Relaxed surfaces of ZrSiSb (P4/nmm)

Miller indices refer to the conventional cell with roughly a = 3.8 Å, c = 8.7 Å. A slab's termination, or an adsorbate's site, needn't be the most stable one. Unless it was free, the lattice is the bulk crystal's, which may come from another functional.

A (001) slab (2 Sb, 2 Si and 2 Zr atoms), relaxed in RPBE:
6
Lattice="3.7802 0 0 0 3.7802 0 0 0 21.8506" pbc="T T F"
Sb 2.835 2.835 7.616
Zr 0.945 0.945 8.802
Si 2.835 0.945 10.925
Si 0.945 2.835 10.925
Zr 2.835 2.835 13.048
Sb 0.945 0.945 14.234

A (001) slab with H added as an adsorbate (1 H, 8 Sb, 8 Si and 8 Zr atoms), relaxed in RPBE with the first 16 atoms held:
25
Lattice="7.5605 0 0 0 7.5605 0 0 0 21.8506" pbc="T T F"
Sb 2.835 2.835 6.366
Sb 6.615 2.835 6.366
Sb 2.835 6.615 6.366
Sb 6.615 6.615 6.366
Zr 0.945 0.945 7.552
Zr 4.725 0.945 7.552
Zr 0.945 4.725 7.552
Zr 4.725 4.725 7.552
Si 2.835 0.945 9.675
Si 6.615 0.945 9.675
Si 0.945 2.835 9.675
Si 4.725 2.835 9.675
Si 2.835 4.725 9.675
Si 6.615 4.725 9.675
Si 0.945 6.615 9.675
Si 4.725 6.615 9.675
Zr 2.857 2.857 11.792
Zr 6.593 2.857 11.792
Zr 2.857 6.593 11.792
Zr 6.593 6.593 11.792
Sb 4.725 0.945 12.894
Sb 0.945 4.725 12.894
Sb 0.945 0.945 13.054
Sb 4.725 4.725 13.272
H 0.945 0.945 14.773

A (001) slab with H added as an adsorbate (1 H, 8 Sb, 8 Si and 8 Zr atoms), relaxed in RPBE with the first 16 atoms held:
25
Lattice="7.5605 0 0 0 7.5605 0 0 0 21.8506" pbc="T T F"
Sb 2.835 2.835 6.366
Sb 6.615 2.835 6.366
Sb 2.835 6.615 6.366
Sb 6.615 6.615 6.366
Zr 0.945 0.945 7.552
Zr 4.725 0.945 7.552
Zr 0.945 4.725 7.552
Zr 4.725 4.725 7.552
Si 2.835 0.945 9.675
Si 6.615 0.945 9.675
Si 0.945 2.835 9.675
Si 4.725 2.835 9.675
Si 2.835 4.725 9.675
Si 6.615 4.725 9.675
Si 0.945 6.615 9.675
Si 4.725 6.615 9.675
Zr 2.732 2.895 11.825
Zr 6.719 2.895 11.825
Zr 2.803 6.586 11.794
Zr 6.648 6.586 11.794
Sb 4.725 0.984 12.572
H 0.945 2.225 12.568
Sb 4.725 4.715 12.922
Sb 0.945 4.819 13.419
Sb 0.945 0.5 13.604

A (001) slab with CO added as an adsorbate (1 C, 1 O, 8 Sb, 8 Si and 8 Zr atoms), relaxed in RPBE with the first 16 atoms held:
26
Lattice="7.5605 0 0 0 7.5605 0 0 0 21.8506" pbc="T T F"
Sb 2.835 2.835 6.366
Sb 6.615 2.835 6.366
Sb 2.835 6.615 6.366
Sb 6.615 6.615 6.366
Zr 0.945 0.945 7.552
Zr 4.725 0.945 7.552
Zr 0.945 4.725 7.552
Zr 4.725 4.725 7.552
Si 2.835 0.945 9.675
Si 6.615 0.945 9.675
Si 0.945 2.835 9.675
Si 4.725 2.835 9.675
Si 2.835 4.725 9.675
Si 6.615 4.725 9.675
Si 0.945 6.615 9.675
Si 4.725 6.615 9.675
Zr 2.944 2.835 11.804
Zr 2.915 6.615 11.755
Zr 6.497 6.615 11.818
Zr 6.517 2.835 11.943
Sb 0.96 0.927 12.584
Sb 0.96 4.744 12.584
Sb 4.658 0.889 13.314
Sb 4.658 4.781 13.314
C 6.749 2.835 14.226
O 6.938 2.835 15.371

A (001) slab (8 Sb, 8 Si and 8 Zr atoms), relaxed in RPBE with the first 16 atoms held:
24
Lattice="7.5605 0 0 0 7.5605 0 0 0 21.8506" pbc="T T F"
Sb 2.835 2.835 6.366
Sb 6.615 2.835 6.366
Sb 2.835 6.615 6.366
Sb 6.615 6.615 6.366
Zr 0.945 0.945 7.552
Zr 4.725 0.945 7.552
Zr 0.945 4.725 7.552
Zr 4.725 4.725 7.552
Si 2.835 0.945 9.675
Si 6.615 0.945 9.675
Si 0.945 2.835 9.675
Si 4.725 2.835 9.675
Si 2.835 4.725 9.675
Si 6.615 4.725 9.675
Si 0.945 6.615 9.675
Si 4.725 6.615 9.675
Zr 2.915 2.835 11.805
Zr 6.533 2.835 11.807
Zr 2.913 6.615 11.804
Zr 6.535 6.615 11.808
Sb 0.945 0.946 12.665
Sb 0.945 4.724 12.665
Sb 4.723 0.943 13.294
Sb 4.723 4.728 13.294

A (001) slab with H added as an adsorbate (1 H, 8 Sb, 8 Si and 8 Zr atoms), relaxed in RPBE with the first 16 atoms held:
25
Lattice="7.5605 0 0 0 7.5605 0 0 0 21.8506" pbc="T T F"
Sb 2.835 2.835 6.366
Sb 6.615 2.835 6.366
Sb 2.835 6.615 6.366
Sb 6.615 6.615 6.366
Zr 0.945 0.945 7.552
Zr 4.725 0.945 7.552
Zr 0.945 4.725 7.552
Zr 4.725 4.725 7.552
Si 2.835 0.945 9.675
Si 6.615 0.945 9.675
Si 0.945 2.835 9.675
Si 4.725 2.835 9.675
Si 2.835 4.725 9.675
Si 6.615 4.725 9.675
Si 0.945 6.615 9.675
Si 4.725 6.615 9.675
Zr 2.888 2.826 11.799
Zr 6.563 2.826 11.798
Zr 2.888 6.624 11.799
Zr 6.563 6.624 11.798
Sb 0.945 4.725 12.683
Sb 0.945 0.946 13.057
Sb 4.726 0.945 13.14
Sb 4.725 4.725 13.259
H 0.945 0.946 14.777

A (001) slab (8 Sb, 8 Si and 8 Zr atoms), relaxed in RPBE with the first 16 atoms held:
24
Lattice="7.5605 0 0 0 7.5605 0 0 0 21.8506" pbc="T T F"
Sb 2.835 2.835 6.366
Sb 6.615 2.835 6.366
Sb 2.835 6.615 6.366
Sb 6.615 6.615 6.366
Zr 0.945 0.945 7.552
Zr 4.725 0.945 7.552
Zr 0.945 4.725 7.552
Zr 4.725 4.725 7.552
Si 2.835 0.945 9.675
Si 6.615 0.945 9.675
Si 0.945 2.835 9.675
Si 4.725 2.835 9.675
Si 2.835 4.725 9.675
Si 6.615 4.725 9.675
Si 0.945 6.615 9.675
Si 4.725 6.615 9.675
Zr 2.881 2.79 11.805
Zr 6.57 2.79 11.805
Zr 2.88 6.661 11.805
Zr 6.57 6.661 11.805
Sb 0.945 4.725 12.564
Sb 0.945 0.946 13.086
Sb 4.725 4.725 13.089
Sb 4.726 0.945 13.271
